Relaxed structures from a DFT study of C on O's site in a stack of monoclinic HfO2(010) between TiN(001) electrodes

They can include metastable forms and reference structures, such as a clean host or a free molecule. Learned potentials proposed many of the starting structures, and made any amorphous part.

A periodic cell (CHf56N60O111Ti60), relaxed in HSE06:
288
Lattice="10.59 0 0 3.6134 10.0883 0 0.1023 0.1834 29.9502" pbc="T T T"
Ti 3.296 1.363 0.041
N 10.055 4.478 0.04
Ti 8.028 4.89 0.046
Ti 3.901 5.835 0.009
Ti 8.65 9.087 0.017
N 6.574 9.483 0.048
N 9.406 0.238 0.102
Ti 7.37 0.663 0.056
N 5.291 1.082 0.099
Ti 9.672 2.366 0.112
Ti 5.712 3.192 0.091
Ti 12.059 4.125 0.105
N 5.952 5.305 0.072
N 12.411 6.157 0.06
Ti 6.277 7.393 0.069
N 10.707 8.657 0.103
Ti 4.47 9.813 0.106
Ti 12.689 8.247 0.218
N 7.366 0.68 2.146
N 3.259 1.509 2.089
Ti 1.209 1.934 2.124
N 9.738 2.373 2.137
N 5.629 3.201 2.118
Ti 3.569 3.645 2.095
N 1.515 4.033 2.128
Ti 10.066 4.484 2.132
N 8 4.887 2.121
Ti 5.947 5.306 2.136
N 3.89 5.72 2.11
N 10.365 6.564 2.139
N 6.266 7.389 2.123
Ti 4.223 7.799 2.13
N 8.613 9.079 2.138
N 4.501 9.915 2.133
Ti 9.409 0.286 2.179
Ti 5.307 1.079 2.181
Ti 7.684 2.794 2.151
Ti 12.406 6.116 2.168
Ti 8.314 6.988 2.154
N 12.725 8.245 2.162
Ti 10.633 8.653 2.191
Ti 6.589 9.476 2.154
N 9.419 0.265 4.238
N 5.313 1.104 4.242
Ti 3.249 1.526 4.233
N 1.203 1.939 4.202
Ti 9.734 2.365 4.221
N 7.681 2.788 4.245
Ti 5.633 3.227 4.181
N 3.574 3.618 4.211
Ti 1.506 4.055 4.203
N 5.941 5.298 4.231
N 8.309 6.983 4.25
Ti 6.246 7.385 4.244
N 4.197 7.818 4.229
N 6.56 9.505 4.233
Ti 4.488 9.911 4.222
Ti 7.388 0.698 4.284
N 10.049 4.467 4.256
Ti 8.001 4.877 4.275
Ti 3.892 5.722 4.264
N 12.42 6.143 4.255
Ti 10.359 6.556 4.312
Ti 12.728 8.252 4.255
N 10.669 8.675 4.267
Ti 8.624 9.067 4.26
Ti 9.435 0.27 6.313
Ti 5.305 1.138 6.295
N 3.256 1.524 6.32
Ti 1.228 1.972 6.262
N 9.734 2.369 6.327
Ti 7.651 2.802 6.331
Ti 3.572 3.614 6.309
N 1.52 4.044 6.336
Ti 5.932 5.282 6.339
N 3.88 5.72 6.342
N 6.251 7.391 6.33
Ti 4.201 7.809 6.307
N 12.732 8.254 6.33
N 8.617 9.1 6.345
Ti 6.581 9.498 6.335
N 4.51 9.929 6.306
N 7.372 0.694 6.369
N 5.615 3.21 6.373
Ti 10.054 4.471 6.395
N 7.986 4.882 6.36
Ti 12.403 6.136 6.362
N 10.36 6.569 6.357
Ti 8.317 6.977 6.357
Ti 10.644 8.672 6.378
N 1.215 1.957 8.338
Ti 12.819 8.34 8.349
Ti 8.595 9.162 8.348
Ti 4.508 9.953 8.339
N 9.452 0.272 8.449
Ti 7.368 0.824 8.403
N 5.319 1.104 8.427
Ti 3.242 1.558 8.37
Ti 9.8 2.283 8.37
N 7.654 2.799 8.441
N 3.529 3.619 8.416
Ti 1.541 3.964 8.386
Ti 7.892 4.801 8.396
Ti 3.937 5.702 8.379
Ti 10.333 6.574 8.363
Ti 6.209 7.385 8.369
N 4.197 7.832 8.364
N 5.921 5.288 8.52
N 12.417 6.184 8.532
N 8.333 6.991 8.518
N 10.651 8.7 8.526
N 6.566 9.492 8.493
Ti 5.544 3.185 8.616
N 10.036 4.454 8.569
O 3.146 1.377 10.418
O 9.92 2.266 10.444
O 6.39 7.382 10.428
O 4.505 9.915 10.399
O 7.717 0.64 10.505
O 3.879 5.791 10.511
O 12.631 8.349 10.491
O 5.17 3.368 10.571
O 12.088 4.22 10.555
O 7.956 4.99 10.584
O 10.367 6.614 10.566
O 8.571 8.988 10.638
Hf 12.589 6.288 10.71
Hf 10.632 8.963 10.743
Hf 6.412 9.521 10.745
Hf 9.97 4.164 10.79
Hf 8.305 6.938 10.96
Hf 9.706 0.312 11.146
Hf 5.71 5.223 11.345
Hf 3.282 3.026 11.486
O 5.806 6.669 12.712
O 11.093 8.939 12.723
O 9.707 4.238 12.793
O 4.182 4.439 12.764
O 12.188 6.208 12.761
O 3.408 9.056 12.817
O 6.352 9.401 12.763
O 9.463 1.4 12.868
O 4.14 1.812 12.924
O 6.761 4.184 12.897
O 8.874 6.843 12.88
O 1.815 3.259 12.991
Hf 4.876 8.002 13.785
Hf 10.67 2.826 13.94
Hf 10.724 7.264 13.889
Hf 5.427 3.102 14.026
Hf 2.664 4.992 14.161
Hf 3.821 0.214 14.29
Hf 8.046 5.103 14.291
Hf 12.764 10.013 14.286
O 4.163 6.316 14.804
O 5.578 1.235 14.859
O 10.767 1.104 14.996
O 9.359 3.715 15.336
O 9.591 6.215 15.252
O 12.134 6.36 15.293
O 11.285 8.739 15.253
O 5.972 8.859 15.28
O 8.572 8.954 15.331
O 4.009 3.813 15.364
O 6.804 3.751 15.395
O 11.964 3.827 15.398
O 3.37 8.791 15.423
O 6.918 6.32 15.476
O 8.155 1.107 15.648
O 2.816 1.229 15.642
Hf 10.068 10.129 16.319
Hf 10.785 5.132 16.51
Hf 4.761 10.135 16.457
Hf 5.002 5.582 16.585
Hf 8.1 2.824 16.844
Hf 7.454 7.844 16.766
Hf 12.716 7.857 16.841
Hf 2.862 2.829 16.918
O 6.455 1.702 17.512
O 1.186 1.757 17.564
C 3.426 6.53 17.748
O 11.125 6.754 17.67
O 6.041 6.764 17.823
O 4.359 4.069 17.896
O 9.598 4.175 17.892
O 8.834 9.224 17.883
O 11.456 9.236 17.94
O 3.489 9.306 17.94
O 6.183 9.251 17.865
O 1.641 4.178 17.996
O 7.01 4.103 18.085
O 8.514 6.723 18.129
O 3.831 1.718 18.302
O 9.1 1.764 18.32
Hf 4.709 7.824 18.929
Hf 5.591 2.8 19.001
Hf 10.816 2.832 19.02
Hf 10.046 7.873 18.979
Hf 3.021 5.139 19.358
Hf 8.243 5.085 19.407
Hf 7.433 10.096 19.396
Hf 12.703 10.144 19.414
O 5.528 1.084 20.137
O 10.794 1.119 20.117
O 4.616 6.202 20.209
O 9.935 6.176 20.164
O 6.016 8.783 20.447
O 1.51 3.686 20.511
O 4.198 3.716 20.547
O 9.45 3.712 20.539
O 8.659 8.732 20.548
O 3.343 8.751 20.528
O 11.287 8.773 20.492
O 6.823 3.672 20.564
O 7.263 6.168 20.821
O 12.589 6.195 20.816
O 2.893 1.108 20.881
O 8.17 1.111 20.961
Hf 10.909 5.105 21.54
Hf 4.771 10.176 21.534
Hf 5.607 5.085 21.574
Hf 10.07 10.162 21.597
Hf 7.338 7.855 21.95
Hf 2.904 2.807 21.992
Hf 12.658 7.883 21.967
Hf 8.218 2.822 22.073
O 1.201 1.784 22.707
O 5.651 6.815 22.738
O 11.004 6.763 22.775
O 6.505 1.735 22.856
O 9.628 4.278 23.028
O 3.477 9.342 23.024
O 1.769 4.194 23.13
O 4.341 4.222 23.102
O 6.956 4.197 23.135
O 11.438 9.232 23.108
O 6.165 9.277 23.06
O 8.768 9.295 23.097
O 8.318 6.806 23.4
O 3.029 6.902 23.523
O 3.787 1.789 23.589
O 9.301 1.775 23.555
Hf 9.979 7.856 24.145
Hf 4.741 8.056 24.095
Hf 5.495 2.86 24.248
Hf 10.896 2.965 24.161
Hf 3.024 5.178 24.515
Hf 8.198 5.113 24.573
Hf 7.397 10.043 24.576
Hf 12.617 10.063 24.61
O 5.22 1.217 25.538
O 11.929 4.885 25.515
O 9.4 3.761 25.644
O 6.823 3.886 25.63
O 9.629 6.324 25.597
O 4.745 6.576 25.553
O 8.592 8.695 25.606
O 11.161 8.855 25.566
O 5.887 9.051 25.605
O 0.984 1.919 25.696
O 3.325 8.867 25.655
O 8.005 1.3 25.802
O 4.177 3.981 25.753
Hf 10.022 10.121 26.627
Hf 6.03 5.418 26.9
Hf 10.56 4.871 27.004
Hf 4.646 8.2 27.107
Hf 7.928 2.852 27.207
Hf 8.487 7.248 27.212
Hf 1.156 1.844 27.667
Hf 3.718 3.765 27.787
O 8.11 5.055 27.774
O 6.444 7.348 27.779
O 3.184 1.831 27.899
O 9.875 2.795 27.93
O 5.828 3.526 27.937
O 1.637 4.031 27.936
O 4.14 5.912 27.909
O 10.365 6.633 27.967
O 8.916 9.133 28.015
O 4.495 9.99 27.976
O 7.31 1.087 28.09
N 1.281 2.068 29.945
N 7.799 2.979 29.943
N 3.684 3.806 29.923
Ti 10.478 6.751 29.946
N 8.418 7.154 29.936
N 4.276 8.001 29.857

A periodic cell (CHf56N60O111Ti60), relaxed in HSE06:
288
Lattice="10.59 0 0 3.6134 10.0883 0 0.1023 0.1834 29.9502" pbc="T T T"
Ti 3.303 1.347 0.035
N 10.062 4.465 0.026
Ti 8.035 4.88 0.042
Ti 3.906 5.822 0.008
Ti 10.384 6.556 -0.003
Ti 8.658 9.076 0.021
N 9.413 0.222 0.098
Ti 7.381 0.642 0.051
N 5.297 1.067 0.096
Ti 9.677 2.351 0.108
Ti 5.718 3.172 0.088
Ti 1.477 4.108 0.103
N 5.958 5.292 0.063
N 12.418 6.142 0.057
Ti 6.283 7.38 0.062
N 10.715 8.642 0.1
N 6.58 9.47 0.051
Ti 4.476 9.803 0.103
Ti 12.695 8.232 0.212
N 7.373 0.661 2.139
N 3.267 1.488 2.082
Ti 1.217 1.912 2.118
N 9.746 2.353 2.13
Ti 7.692 2.773 2.141
N 5.637 3.181 2.108
Ti 3.576 3.623 2.086
N 1.523 4.011 2.123
Ti 10.073 4.465 2.122
N 8.006 4.867 2.113
Ti 5.954 5.286 2.131
N 3.898 5.699 2.103
N 10.371 6.545 2.135
Ti 8.318 6.97 2.144
N 6.274 7.368 2.121
Ti 4.234 7.78 2.118
N 8.62 9.058 2.135
N 4.51 9.896 2.13
Ti 9.417 0.267 2.177
Ti 5.315 1.058 2.178
Ti 12.415 6.094 2.164
N 12.733 8.225 2.154
Ti 10.64 8.633 2.185
Ti 6.595 9.455 2.154
N 9.429 0.235 4.229
N 5.321 1.075 4.234
Ti 3.254 1.502 4.23
N 1.211 1.911 4.196
Ti 9.746 2.338 4.209
N 7.69 2.761 4.234
Ti 5.641 3.203 4.163
N 3.582 3.589 4.202
Ti 1.517 4.026 4.19
N 10.059 4.439 4.245
N 5.948 5.27 4.222
N 12.429 6.116 4.242
N 8.318 6.954 4.247
Ti 6.25 7.353 4.242
N 4.203 7.791 4.219
Ti 12.736 8.224 4.247
N 6.566 9.477 4.229
Ti 4.491 9.883 4.215
Ti 7.401 0.667 4.276
Ti 8.009 4.853 4.264
Ti 3.899 5.691 4.255
Ti 10.368 6.53 4.298
N 10.678 8.647 4.258
Ti 8.634 9.031 4.251
Ti 9.447 0.241 6.294
Ti 5.311 1.113 6.282
N 3.264 1.486 6.311
Ti 1.241 1.935 6.254
N 9.744 2.332 6.314
Ti 7.654 2.772 6.317
Ti 3.589 3.571 6.297
N 1.532 4.007 6.323
N 7.995 4.846 6.344
Ti 5.946 5.237 6.324
N 3.889 5.683 6.325
Ti 12.411 6.097 6.337
N 10.37 6.533 6.34
N 6.258 7.352 6.324
Ti 4.214 7.776 6.301
N 12.739 8.22 6.321
N 8.624 9.066 6.336
Ti 6.59 9.463 6.332
N 4.519 9.893 6.304
N 7.38 0.658 6.353
N 5.624 3.175 6.354
Ti 10.058 4.433 6.381
Ti 8.323 6.934 6.365
Ti 10.646 8.633 6.371
N 1.224 1.918 8.334
Ti 10.408 6.509 8.339
Ti 12.837 8.286 8.338
Ti 8.594 9.148 8.339
Ti 4.503 9.911 8.341
N 9.457 0.231 8.422
Ti 7.387 0.79 8.377
N 5.329 1.067 8.412
Ti 3.249 1.513 8.361
Ti 9.818 2.243 8.353
N 7.661 2.758 8.423
N 3.541 3.567 8.409
Ti 1.552 3.948 8.368
Ti 7.911 4.732 8.378
Ti 3.908 5.653 8.365
Ti 6.18 7.34 8.35
N 4.204 7.786 8.369
N 5.93 5.242 8.499
N 12.427 6.145 8.502
N 8.347 6.943 8.511
N 10.66 8.656 8.488
N 6.565 9.437 8.5
N 10.053 4.408 8.551
Ti 5.548 3.146 8.669
O 3.206 1.3 10.396
O 9.915 2.22 10.423
O 3.843 5.658 10.424
O 4.496 9.879 10.413
O 7.729 0.607 10.492
O 12.104 4.219 10.546
O 7.999 4.902 10.535
O 6.381 7.286 10.465
O 12.639 8.326 10.504
O 5.212 3.346 10.56
O 10.428 6.55 10.605
O 8.558 8.95 10.598
Hf 8.33 6.865 10.733
Hf 10.633 8.924 10.654
Hf 10.006 4.113 10.764
Hf 12.618 6.282 10.845
Hf 6.399 9.47 10.754
Hf 9.694 0.314 11.182
Hf 5.646 5.253 11.314
Hf 3.191 2.977 11.432
O 1.617 2.641 12.649
O 5.196 6.711 12.577
O 10.854 8.886 12.653
O 9.671 4.174 12.76
O 4.126 4.277 12.779
O 12.581 6.112 12.8
O 8.482 6.831 12.821
O 6.293 9.36 12.794
O 9.326 1.396 12.912
O 4.164 1.734 12.88
O 6.729 4.296 12.88
O 3.316 9.125 12.856
Hf 4.799 8.095 13.82
Hf 10.725 2.766 13.882
Hf 5.431 3.042 13.905
Hf 9.897 7.835 14.019
Hf 8.222 5.033 14.14
Hf 3.754 0.277 14.273
Hf 2.894 5.219 14.319
Hf 12.763 10.04 14.358
O 5.57 1.196 14.846
O 10.011 6.058 14.792
O 10.773 1.089 15
O 4.504 6.29 14.998
O 1.496 3.835 15.181
O 8.592 8.86 15.178
O 6.816 3.795 15.344
O 6.024 8.902 15.317
O 11.238 8.853 15.257
O 9.414 3.735 15.372
O 4.188 3.769 15.375
O 3.384 8.758 15.459
O 7.331 6.262 15.595
O 8.181 1.189 15.731
O 2.847 1.286 15.669
O 12.545 6.241 15.759
Hf 6.471 0.165 16.408
Hf 5.589 5.227 16.408
Hf 10.878 5.157 16.429
Hf 4.775 10.182 16.508
Hf 7.341 7.932 16.848
Hf 2.875 2.933 16.905
Hf 8.162 2.899 16.878
Hf 12.617 7.931 16.94
O 10.669 6.977 17.309
O 1.166 1.877 17.515
O 6.417 1.875 17.493
O 5.65 6.926 17.486
O 8.761 9.311 17.799
O 1.63 4.279 17.931
O 4.311 4.288 17.88
O 9.587 4.282 17.892
O 6.163 9.363 17.929
O 3.49 9.491 17.924
O 6.944 4.314 17.978
O 11.36 9.393 17.963
O 3.795 1.855 18.34
O 9.055 1.859 18.384
O 8.221 6.902 18.38
C 2.721 7.027 18.581
Hf 5.528 2.921 19.034
Hf 10.808 2.897 19.026
Hf 4.577 7.859 19.021
Hf 10.023 7.915 18.974
Hf 8.251 5.139 19.447
Hf 2.946 5.211 19.44
Hf 12.714 10.147 19.43
Hf 7.408 10.178 19.425
O 5.548 1.147 20.091
O 10.811 1.181 20.108
O 4.78 6.123 20.075
O 10.051 6.177 20.065
O 1.518 3.748 20.485
O 6.863 3.735 20.49
O 5.994 8.834 20.483
O 8.647 8.805 20.543
O 11.281 8.793 20.513
O 4.252 3.702 20.633
O 9.469 3.759 20.582
O 3.362 8.861 20.652
O 2.898 1.159 20.92
O 8.181 1.136 20.982
O 7.36 6.171 20.957
O 12.728 6.104 21.158
Hf 1.143 0.154 21.578
Hf 5.628 5.118 21.606
Hf 10.915 5.144 21.592
Hf 10.063 10.211 21.59
Hf 2.905 2.864 22.027
Hf 7.313 7.922 21.966
Hf 12.641 7.925 22.02
Hf 8.233 2.843 22.091
O 1.175 1.856 22.717
O 10.905 6.845 22.75
O 5.568 6.887 22.698
O 6.476 1.79 22.833
O 6.955 4.226 23.131
O 4.331 4.29 23.144
O 9.623 4.333 23.067
O 6.136 9.333 23.096
O 8.74 9.346 23.098
O 11.409 9.291 23.14
O 3.462 9.406 23.099
O 1.749 4.23 23.162
O 8.234 6.884 23.48
O 3.763 1.841 23.616
O 9.28 1.822 23.577
O 2.943 6.995 23.667
Hf 4.719 8.103 24.141
Hf 10.888 3.013 24.204
Hf 9.941 7.912 24.167
Hf 5.483 2.896 24.261
Hf 3.004 5.217 24.544
Hf 8.187 5.153 24.588
Hf 7.371 10.082 24.604
Hf 12.613 10.091 24.641
O 5.208 1.253 25.547
O 11.899 4.852 25.528
O 6.813 3.922 25.631
O 9.625 6.349 25.61
O 4.763 6.597 25.573
O 8.572 8.735 25.628
O 11.147 8.883 25.59
O 5.877 9.075 25.635
O 0.96 1.898 25.697
O 9.381 3.781 25.671
O 3.312 8.894 25.721
O 7.975 1.337 25.802
O 4.163 4.004 25.768
Hf 10.005 10.149 26.637
Hf 6.033 5.431 26.921
Hf 10.546 4.872 27.035
Hf 4.629 8.193 27.149
Hf 7.924 2.865 27.214
Hf 8.489 7.26 27.227
Hf 1.158 1.842 27.665
Hf 3.722 3.757 27.787
O 8.121 5.058 27.787
O 6.448 7.355 27.8
O 3.19 1.824 27.892
O 9.876 2.788 27.933
O 5.835 3.518 27.933
O 1.64 4.024 27.937
O 4.135 5.912 27.913
O 10.373 6.644 27.974
O 8.917 9.143 28.027
O 4.51 9.996 27.994
O 7.326 1.085 28.096
N 4.281 7.989 29.839
N 1.289 2.056 29.944
N 7.806 2.967 29.939
N 3.691 3.791 29.921
N 8.425 7.142 29.931

A periodic cell (Hf56N60O112Ti60), relaxed in HSE06:
288
Lattice="10.59 0 0 3.6134 10.0883 0 0.1023 0.1834 29.9502" pbc="T T T"
N 10.061 4.481 0.026
Ti 3.908 5.831 0.03
Ti 10.386 6.573 0.01
Ti 8.656 9.088 0.038
N 6.58 9.48 0.049
N 9.414 0.24 0.101
Ti 7.369 0.664 0.074
N 5.302 1.084 0.098
Ti 3.299 1.364 0.063
Ti 9.68 2.359 0.117
Ti 5.72 3.184 0.099
Ti 12.061 4.135 0.11
Ti 8.033 4.895 0.069
N 5.956 5.303 0.069
N 12.416 6.157 0.055
Ti 6.278 7.403 0.075
N 10.711 8.659 0.107
Ti 4.476 9.81 0.105
Ti 12.695 8.245 0.216
N 3.269 1.508 2.1
Ti 1.22 1.932 2.121
N 9.747 2.372 2.139
Ti 7.693 2.798 2.143
N 5.638 3.2 2.128
Ti 3.58 3.639 2.09
N 1.524 4.032 2.132
Ti 10.073 4.485 2.128
N 8.008 4.888 2.13
Ti 5.958 5.305 2.141
N 3.898 5.719 2.118
N 10.374 6.564 2.144
Ti 8.318 6.984 2.144
N 6.275 7.388 2.131
Ti 4.233 7.799 2.107
N 8.622 9.078 2.147
N 4.512 9.916 2.134
Ti 9.423 0.285 2.179
N 7.378 0.679 2.153
Ti 5.312 1.081 2.183
Ti 12.415 6.114 2.163
N 12.735 8.245 2.162
Ti 10.646 8.651 2.195
Ti 6.598 9.481 2.156
N 9.435 0.264 4.24
N 5.327 1.103 4.245
Ti 3.262 1.53 4.218
N 1.217 1.938 4.205
Ti 9.748 2.365 4.22
N 7.696 2.786 4.245
Ti 5.646 3.227 4.203
N 3.586 3.617 4.216
Ti 1.521 4.055 4.206
N 5.954 5.298 4.236
N 4.211 7.816 4.228
N 6.575 9.503 4.24
Ti 4.499 9.908 4.227
Ti 7.404 0.698 4.287
N 10.062 4.466 4.257
Ti 8.014 4.88 4.271
Ti 3.905 5.718 4.264
N 12.434 6.142 4.258
Ti 10.37 6.556 4.316
N 8.32 6.983 4.258
Ti 6.258 7.38 4.256
Ti 12.744 8.247 4.26
N 10.682 8.674 4.273
Ti 8.64 9.064 4.271
Ti 9.45 0.266 6.324
Ti 5.326 1.119 6.303
N 3.272 1.522 6.318
Ti 1.239 1.97 6.264
N 9.754 2.367 6.321
Ti 7.678 2.798 6.339
Ti 3.579 3.615 6.324
N 1.537 4.04 6.328
Ti 5.947 5.292 6.348
N 3.897 5.718 6.339
N 6.269 7.391 6.333
Ti 4.218 7.801 6.32
N 12.75 8.253 6.329
N 8.635 9.097 6.347
Ti 6.598 9.495 6.345
N 4.528 9.926 6.307
N 7.391 0.691 6.365
N 5.633 3.208 6.377
Ti 10.08 4.474 6.406
N 8.004 4.883 6.359
Ti 12.422 6.137 6.376
N 10.38 6.57 6.354
Ti 8.338 6.983 6.388
Ti 10.662 8.67 6.389
N 1.234 1.954 8.338
Ti 12.855 8.341 8.348
Ti 4.532 9.954 8.337
Ti 7.395 0.83 8.394
N 5.334 1.105 8.438
Ti 3.261 1.554 8.37
Ti 9.813 2.282 8.358
Ti 1.568 3.953 8.373
Ti 7.905 4.783 8.391
Ti 3.961 5.694 8.373
Ti 10.38 6.565 8.363
Ti 6.207 7.381 8.367
N 4.218 7.826 8.385
Ti 8.614 9.194 8.351
N 9.472 0.273 8.479
N 7.682 2.796 8.452
Ti 5.569 3.169 8.546
N 3.547 3.613 8.451
N 5.944 5.286 8.546
N 12.448 6.179 8.545
N 10.674 8.703 8.546
N 6.587 9.488 8.515
N 10.058 4.453 8.571
N 8.36 6.985 8.567
O 3.14 1.386 10.435
O 4.529 9.899 10.423
O 7.723 0.655 10.528
O 9.952 2.27 10.456
O 6.385 7.368 10.471
O 12.658 8.361 10.514
O 5.205 3.351 10.604
O 1.531 4.219 10.574
O 7.974 4.97 10.601
O 3.908 5.748 10.557
O 10.434 6.599 10.595
Hf 10.004 4.176 10.733
Hf 12.623 6.302 10.679
O 8.591 9.011 10.684
Hf 10.655 8.974 10.716
Hf 6.438 9.523 10.74
Hf 8.333 6.944 10.807
Hf 9.721 0.325 11.088
Hf 5.772 5.196 11.295
Hf 3.289 3.086 11.385
O 11.149 8.949 12.749
O 6.845 4.076 12.847
O 9.741 4.217 12.788
O 4.231 4.399 12.781
O 12.281 6.193 12.819
O 5.906 6.562 12.79
O 8.932 6.791 12.834
O 6.346 9.335 12.79
O 9.52 1.351 12.862
O 4.112 1.77 12.89
O 3.441 8.96 12.877
O 1.857 3.262 13
Hf 10.794 7.24 13.815
Hf 4.933 7.924 13.79
Hf 10.707 2.789 13.897
Hf 5.455 2.999 13.866
Hf 8.174 5.13 14.084
Hf 2.742 4.947 14.18
Hf 3.803 0.204 14.269
Hf 12.792 9.949 14.256
O 5.612 1.169 14.784
O 4.313 6.203 14.919
O 10.774 1.068 14.994
O 9.716 6.156 15.14
O 4.097 3.696 15.335
O 9.355 3.685 15.294
O 11.295 8.688 15.283
O 5.96 8.84 15.304
O 1.407 3.787 15.397
O 6.739 3.79 15.364
O 12.282 6.305 15.429
O 8.535 8.939 15.361
O 7.126 6.272 15.501
O 3.349 8.737 15.489
O 8.152 1.091 15.639
O 2.827 1.202 15.674
Hf 5.491 5.209 16.326
Hf 10.046 10.126 16.299
Hf 10.777 5.1 16.472
Hf 4.739 10.131 16.461
Hf 8.097 2.809 16.791
Hf 7.363 7.902 16.768
Hf 2.842 2.862 16.885
Hf 12.622 7.869 16.864
O 1.154 1.792 17.548
O 6.403 1.762 17.458
O 5.619 6.865 17.487
O 10.956 6.789 17.597
O 4.278 4.236 17.853
O 9.545 4.191 17.871
O 3.474 9.275 17.948
O 6.151 9.278 17.925
O 8.794 9.261 17.878
O 11.425 9.251 17.922
O 1.627 4.247 17.979
O 6.914 4.227 17.952
O 3.003 6.776 18.248
O 8.276 6.799 18.239
O 3.794 1.799 18.321
O 9.05 1.781 18.311
Hf 10.78 2.846 19.012
Hf 5.531 2.86 18.966
Hf 4.695 7.879 18.999
Hf 9.964 7.888 18.991
Hf 2.939 5.098 19.445
Hf 8.2 5.081 19.416
Hf 7.411 10.146 19.41
Hf 12.665 10.155 19.427
O 5.52 1.132 20.104
O 10.77 1.127 20.096
O 4.652 6.158 20.103
O 9.916 6.162 20.121
O 5.953 8.786 20.437
O 1.503 3.722 20.471
O 6.803 3.709 20.473
O 9.433 3.709 20.54
O 3.304 8.764 20.544
O 11.239 8.782 20.469
O 4.162 3.727 20.555
O 8.607 8.774 20.552
O 2.869 1.113 20.899
O 7.263 6.176 20.853
O 12.603 6.184 20.898
O 8.154 1.116 20.963
Hf 5.599 5.101 21.587
Hf 10.875 5.117 21.564
Hf 4.729 10.205 21.569
Hf 10.034 10.191 21.604
Hf 2.885 2.809 22.037
Hf 7.304 7.874 21.982
Hf 12.62 7.909 22.011
Hf 8.214 2.822 22.104
O 1.161 1.822 22.693
O 5.583 6.845 22.7
O 10.936 6.803 22.745
O 6.466 1.768 22.831
O 9.605 4.302 23.021
O 3.441 9.361 23.037
O 1.744 4.221 23.106
O 4.314 4.242 23.103
O 6.937 4.218 23.108
O 6.124 9.299 23.062
O 8.728 9.313 23.093
O 11.402 9.269 23.109
O 8.263 6.83 23.417
O 3.747 1.803 23.603
O 9.271 1.802 23.555
O 2.962 6.928 23.563
Hf 4.702 8.077 24.144
Hf 10.88 3.016 24.216
Hf 9.938 7.881 24.165
Hf 5.462 2.879 24.277
Hf 2.999 5.185 24.541
Hf 8.169 5.133 24.599
Hf 7.355 10.047 24.612
Hf 12.603 10.083 24.646
O 5.199 1.223 25.532
O 11.871 4.809 25.478
O 4.715 6.559 25.541
O 9.377 3.771 25.637
O 6.802 3.89 25.619
O 9.612 6.336 25.589
O 8.566 8.706 25.607
O 11.14 8.87 25.564
O 5.864 9.044 25.605
O 0.935 1.879 25.682
O 4.146 3.964 25.738
O 3.306 8.867 25.676
O 7.987 1.318 25.801
Hf 10.005 10.137 26.642
Hf 6.029 5.424 26.914
Hf 10.529 4.856 27.049
Hf 7.912 2.857 27.241
Hf 8.488 7.257 27.241
Hf 4.594 8.149 27.195
Hf 1.161 1.835 27.677
Hf 3.715 3.76 27.815
O 8.12 5.059 27.752
O 6.437 7.354 27.767
O 3.185 1.833 27.862
O 9.875 2.81 27.915
O 5.832 3.53 27.923
O 1.638 4.043 27.916
O 4.137 5.932 27.884
O 10.37 6.638 27.956
O 8.915 9.139 28.01
O 4.506 9.984 27.964
O 7.314 1.083 28.087
N 4.28 8.001 29.811
N 1.284 2.069 29.928
N 7.806 2.979 29.926
N 3.687 3.803 29.923
N 8.423 7.157 29.922
